Relaxed structures: amorphous Fe65Y15Si14B6

A learned potential made each cell by melting and quenching, and DFT then relaxed it at 0 K.

A cell of the glass, with its volume free (B6Fe63Si14Y14), relaxed in r2SCAN:
97
Lattice="11.1424 0 0 0 11.1424 0 0 0 11.1424" pbc="T T T"
Si 0.483 10.54 0.076
Fe 1.427 1.588 0.272
Fe 0.273 3.895 0.253
B 5.896 3.224 0.391
Fe 2.578 4.031 0.427
Fe 5.459 6.854 0.53
Si 9.06 3.469 0.709
Fe 0.658 6.655 0.84
Y 9.692 8.575 0.82
Si 8.552 0.106 1.004
Fe 3.059 6.535 1.067
Si 7.679 6.528 1.151
Fe 4.19 8.893 1.288
Fe 9.799 5.543 1.537
Fe 4.444 2.773 1.79
Fe 2.989 0.588 1.908
B 6.735 2.878 1.867
Fe 5.837 4.892 1.965
Fe 10.689 0.337 2.114
Si 1.906 2.776 2.258
Fe 1.031 5.01 2.358
Y 5.804 0.235 2.46
Fe 10.645 2.849 2.539
Fe 6.398 8.151 2.456
Y 1.681 9.213 2.61
Fe 8.479 1.882 2.656
Fe 8.027 4.349 2.841
Fe 3.471 4.69 2.808
Fe 4.358 7.136 3.058
Fe 10.797 7.17 3.314
Fe 8.393 6.782 3.373
B 4.514 9.101 3.426
Y 8.592 9.905 3.567
Si 10.128 4.884 3.701
Fe 1.291 1.028 3.805
Si 3.544 1.925 3.834
Fe 2.029 6.555 3.86
B 10.153 1.267 3.959
Si 6.298 5.825 4.094
Fe 3.707 10.756 4.392
Y 6.088 2.903 4.525
Fe 10.961 10.525 4.463
Fe 9.4 3.054 4.933
Y 1.581 3.824 4.978
Fe 4.045 5.894 5.06
Fe 3.255 8.379 5.128
Si 9.371 7.767 5.321
Fe 0.674 8.303 5.284
Fe 8.554 1.028 5.448
Y 6.316 8.396 5.44
Fe 8.276 5.348 5.547
Fe 10.771 5.887 5.631
Fe 1.769 10.473 5.781
Fe 0.108 1.437 5.987
Fe 3.246 1.387 6.181
Si 2.002 6.545 6.365
Fe 5.909 5.157 6.49
Fe 4.026 10.147 6.73
Fe 7.568 3.049 6.949
Y 9.913 9.979 6.988
Fe 3.537 4.72 7.062
Fe 4.239 7.239 7.232
Si 5.05 2.863 7.252
Fe 9.628 4.158 7.287
Fe 8.465 7.075 7.433
Fe 0.674 4.831 7.472
Fe 11.021 7.298 7.502
Fe 9.528 1.564 7.715
Si 1.96 2.893 7.719
B 6.425 6.79 7.668
Fe 2.052 8.696 7.664
Y 6.713 0.419 7.831
Fe 7.507 5.068 8.327
Fe 5.881 8.627 8.322
Y 1.361 0.295 8.636
Fe 5.157 5.774 8.975
Si 4.038 10.009 9.021
Fe 3.681 3.689 9.129
Fe 11.032 2.948 9.15
Si 8.564 8.739 9.163
Fe 6.174 3.297 9.308
Fe 8.601 2.987 9.417
Y 2.106 6.032 9.374
Fe 11.115 8.819 9.393
Fe 9.339 10.993 9.722
Y 9.831 5.861 9.778
Fe 7.044 7.016 9.806
B 1.878 2.945 9.885
Fe 4.185 7.903 10.077
Y 4.291 1.481 10.387
Fe 1.866 8.419 10.816
Fe 7.223 4.721 10.92
Y 6.446 9.708 10.898
Fe 4.635 4.706 11.008
Fe 10.189 1.553 11.131
Fe 7.356 1.825 11.141
Fe 2.945 10.414 11.081

A cell of the glass, with its volume free (B6Fe67Si14Y16), relaxed in r2SCAN:
103
Lattice="11.4674 0 0 0 11.4674 0 0 0 11.4674" pbc="T T T"
Fe 0.353 8.847 0.061
Fe 9.288 0.667 0.151
Y 0.152 2.601 0.267
Y 1.437 6.116 0.396
Fe 6.772 1.215 0.578
Y 3.595 1.682 0.557
Fe 1.963 10.719 0.556
Si 8.261 6.644 0.811
Y 6.191 4.49 1.234
Fe 8.603 2.67 1.29
Y 4.065 8.894 1.34
Fe 10.272 7.843 1.614
Y 7.318 9.458 1.678
Fe 9.647 4.714 2.005
Fe 5.087 0.141 2.097
Fe 1.388 8.85 2.238
Y 10.937 10.934 2.276
Fe 6.333 7.03 2.385
Fe 6.146 2.192 2.852
Fe 0.767 4.063 2.858
Si 11.243 6.126 2.949
Fe 2.749 11.208 2.888
Si 1.276 1.717 2.983
Fe 10.387 2.453 3.138
Fe 8.63 6.656 3.166
Y 2.88 6.503 3.478
Si 8.081 3.42 3.552
B 5.227 8.031 3.632
Si 9.266 8.979 3.746
Fe 5.503 10.049 3.794
Y 7.993 0.351 4.034
Fe 11.434 8.105 3.996
Y 3.535 3.148 4.134
Fe 9.979 4.579 4.413
Si 1.251 10.03 4.427
Fe 4.807 0.704 4.468
Fe 7.079 8.488 4.46
Y 6.146 5.728 4.846
Fe 11.254 0.734 4.904
Fe 0.623 3.037 5.035
Fe 2.287 0.662 5.062
Fe 0.628 5.615 5.158
Fe 6.55 2.555 5.393
Fe 9.444 2.356 5.466
Fe 10.605 9.928 5.477
Y 3.703 9.028 5.554
Y 9.496 6.968 5.944
Fe 1.021 8.208 6.229
Si 8.393 9.671 6.159
Fe 6.132 10.548 6.233
Fe 2.641 6.117 6.271
Si 8.219 4.266 6.388
Fe 9.612 0.238 6.83
Fe 4.965 1.228 6.806
Fe 10.623 4.233 6.77
Fe 6.659 8.075 6.788
Fe 0.984 10.922 6.79
Fe 2.475 1.901 7.017
Fe 0.082 1.886 7.105
Fe 1.53 4.171 7.054
Si 7.244 1.024 7.236
Y 4.411 4.046 7.3
Si 3.35 11.238 7.525
Fe 4.499 6.935 7.578
Fe 0.291 6.362 7.674
Fe 9.089 2.522 7.812
Fe 6.915 5.683 7.765
B 2.337 7.424 7.783
Fe 4.923 9.508 8.137
Fe 2.294 9.393 8.313
Fe 7.435 9.798 8.443
Si 8.542 7.288 8.551
Y 10.547 9.522 8.57
Fe 9.284 4.901 8.656
B 10.837 3.227 8.765
Fe 2.54 5.642 8.89
Si 3.785 1.71 9.08
Fe 1.554 2.923 9.085
Fe 6.225 7.571 9.055
Fe 5.716 0.184 9.23
Fe 8.402 0.626 9.213
Fe 10.787 1.145 9.168
Fe 1.622 0.39 9.258
Fe 1.186 7.652 9.513
Y 6.541 3.011 9.553
Fe 0.152 4.968 9.561
Fe 5.018 5.576 9.776
Fe 3.778 7.793 9.764
B 1.355 9.987 10.071
Fe 3.613 10.6 10.139
Fe 7.55 5.784 10.186
Fe 9.192 2.716 10.285
Fe 3.361 3.933 10.311
Fe 10.217 7.072 10.388
Si 5.713 9.344 10.433
Fe 8.005 8.388 10.486
B 2.342 8.812 10.838
Fe 7.547 10.778 10.8
Fe 11.359 11.199 10.886
Fe 9.59 4.881 11.131
Si 9.647 9.655 11.449
Fe 5.99 7.156 11.458
B 5.472 11.121 11.458

A cell of the glass, with its volume free (B6Fe63Si14Y14), relaxed in r2SCAN:
97
Lattice="11.1466 0 0 0 11.1466 0 0 0 11.1466" pbc="T T T"
Fe 7.72 0.729 0.012
B 3.095 1.292 0.592
Fe 5.602 8.254 0.716
Fe 6.806 2.861 0.762
Fe 1.277 2.034 0.992
Fe 5.112 1.169 1.059
Fe 9.892 5.686 1.069
Fe 10.003 8.425 1.16
Si 10.634 3.559 1.265
Fe 3.878 6.822 1.354
Fe 9.563 1.573 1.469
Y 6.653 5.671 1.602
Fe 0.078 10.982 1.631
Fe 1.718 4.38 1.683
Fe 6.253 10.273 1.699
Fe 8.742 10.439 1.665
Y 3.016 10.345 2.051
Y 1.264 7.216 2.152
Si 7.737 8.376 2.321
Si 7.344 1.196 2.44
Fe 3.239 2.31 2.42
Fe 3.948 4.812 2.645
Fe 5.643 2.938 3.094
Fe 9.307 6.712 3.071
Fe 0.435 2.402 3.188
Fe 10.996 4.886 3.288
Y 8.528 3.73 3.516
Fe 5.27 0.502 3.554
Fe 7.434 10.313 3.816
Fe 9.48 0.873 3.865
Y 5.133 8.253 3.872
Fe 0.838 0.242 4.049
Y 10.235 9.184 3.962
Fe 2.045 4.267 4.107
B 3.831 3.288 4.203
Fe 2.982 6.375 4.436
Fe 2.535 1.782 4.603
Fe 5.03 4.848 4.68
Fe 0.478 6.452 4.816
Fe 7.911 8.016 4.8
Fe 7.204 1.548 4.861
B 6.501 3.504 5.208
Si 3.769 10.909 5.183
Fe 9.372 5.902 5.461
Fe 6.928 6.005 5.598
Fe 4.782 2.069 5.661
Y 1.804 8.948 5.753
Fe 6.074 10.721 5.848
Fe 8.472 10.735 5.844
Y 0.093 3.611 6.028
Fe 10.783 0.399 6.17
Fe 3.279 3.991 6.259
Fe 4.501 6.635 6.428
Si 8.994 1.846 6.502
Fe 8.051 3.983 6.551
Si 6.34 8.329 6.561
Fe 2.021 6.052 6.71
Fe 10.897 7.186 6.896
Si 10.189 9.442 6.912
Si 5.635 4.377 6.972
Fe 4.287 9.328 7.003
Fe 6.609 2.05 7.237
Fe 8.514 7.805 7.203
Y 2.239 1.084 7.329
Fe 5.005 0.25 7.989
B 1.333 7.874 8.023
Fe 6.524 6.377 8.065
Fe 4.373 2.781 8.243
Si 1.949 3.881 8.402
Fe 3.959 5.263 8.477
Fe 3.356 7.633 8.476
Y 7.941 10.741 8.481
Fe 0.015 10.81 8.628
Y 9.401 5.41 8.686
Fe 1.124 6.081 8.885
Fe 5.677 8.502 8.897
Fe 2.094 9.771 8.92
Fe 10.723 8.527 9.047
Si 8.035 2.59 9.132
B 4.105 9.802 9.115
Fe 6.403 4.324 9.415
Y 10.804 2.233 9.649
Fe 5.92 1.726 9.783
B 1.606 7.919 9.771
Fe 3.733 0.628 9.961
Fe 5.155 6.462 10.231
Si 2.72 6.227 10.534
Y 8.018 7.974 10.472
Fe 5.659 10.405 10.499
Si 1.468 0.225 10.657
Fe 0.68 4.7 10.71
Si 10.983 6.94 10.687
Si 9.907 10.477 10.731
Fe 3.461 8.584 10.784
Y 3.906 3.664 11.013
Fe 8.687 3.884 11.062
Fe 0.836 9.2 11.13

A cell of the glass, with its volume free (B6Fe67Si14Y16), relaxed in r2SCAN:
103
Lattice="11.4474 0 0 0 11.4474 0 0 0 11.4474" pbc="T T T"
B 6.566 3.439 0.026
Fe 5.538 9.444 0.208
Fe 0.221 5.669 0.527
Si 3.133 10.189 0.6
Y 4.452 5.751 0.852
Fe 10.449 7.614 1.013
B 7.589 2.666 1.236
Si 3.715 2.28 1.319
Fe 7.757 4.699 1.319
Y 7.647 7.608 1.448
Fe 1.875 0.707 1.498
Fe 4.754 0.107 1.578
Y 10.206 2.74 1.586
B 9.675 5.636 1.578
Fe 5.738 3.174 1.925
Y 1.523 8.249 2.08
Fe 4.398 8.78 2.173
Si 6.567 10.218 2.178
Fe 8.9 10.998 2.259
Fe 1.591 5.165 2.495
Fe 7.006 1.043 2.577
Si 11.334 11.185 2.559
Si 1.65 2.832 2.698
Fe 3.739 4.106 2.936
Fe 10.964 6.348 3.027
Fe 10.189 9.091 3.04
Fe 2.93 10.647 3.054
Fe 6.422 5.579 3.341
Fe 7.767 3.137 3.356
Fe 8.874 5.216 3.41
B 8.839 1.27 3.458
Fe 3.9 6.31 3.804
Fe 5.915 7.983 3.877
Fe 1.263 0.93 3.971
Y 4.28 1.535 4.093
Fe 7.85 9.77 4.073
Fe 3.231 8.67 4.447
Fe 5.362 10.292 4.438
Si 1.575 6.625 4.516
Fe 8.508 7.424 4.484
Fe 0.754 10.047 4.484
Fe 9.986 11.366 4.595
Fe 5.265 4.025 4.738
Fe 11.087 7.875 4.897
Y 10.409 2.782 5.017
B 9.674 9.272 5.084
Si 10.387 5.682 5.246
Y 7.306 1.181 5.52
Y 2.318 3.952 5.499
Fe 2.806 11.017 5.492
Fe 5.424 6.189 5.787
Y 7.726 4.615 6.086
Fe 6.688 8.261 6.077
Si 0.59 0.619 6.212
Fe 3.213 6.88 6.249
Fe 1.45 8.539 6.33
Fe 4.24 9.356 6.485
Fe 8.369 10.118 6.463
B 6.255 10.282 6.636
Fe 10.882 9.962 6.652
Fe 4.847 0.312 6.77
Fe 5.286 2.78 6.89
Fe 0.897 6.213 6.936
Fe 9.716 0.621 7.085
Y 9.44 7.487 7.332
Fe 10.525 4.646 7.377
Fe 2.067 10.335 7.649
Si 4.916 7.597 7.793
Fe 11.286 2.382 7.886
Fe 8.826 2.686 8.021
Fe 6.73 6.291 8.106
Fe 7.291 0.091 8.185
Y 2.621 1.617 8.159
Si 1.293 4.299 8.355
Fe 7.059 8.995 8.377
Y 4.14 4.963 8.528
Fe 0.148 0.03 8.631
Fe 2.592 7.932 8.603
Si 0.257 8.975 8.683
Fe 8.633 5.06 8.846
Fe 9.377 10.191 8.791
Si 5.325 1.462 8.91
Fe 6.691 3.324 9.139
Y 4.61 10.174 9.207
Fe 11.323 6.091 9.321
Fe 9.745 1.292 9.674
Si 10.469 3.735 9.711
Si 7.888 7.195 9.912
Fe 1.907 10.327 10.034
Fe 5.574 7.52 10.125
Fe 9.997 7.97 10.164
Fe 2.077 5.98 10.319
Fe 6.76 5.296 10.52
Fe 7.873 9.499 10.58
Fe 4.729 2.99 10.732
Fe 0.921 7.975 10.741
Fe 8.472 3.207 10.769
Fe 3.592 0.812 10.911
Fe 9.387 5.585 11.045
Fe 3.348 8.068 10.97
Y 1.566 3.142 11.075
Y 7.046 0.699 11.185
Y 10.82 10.53 11.355
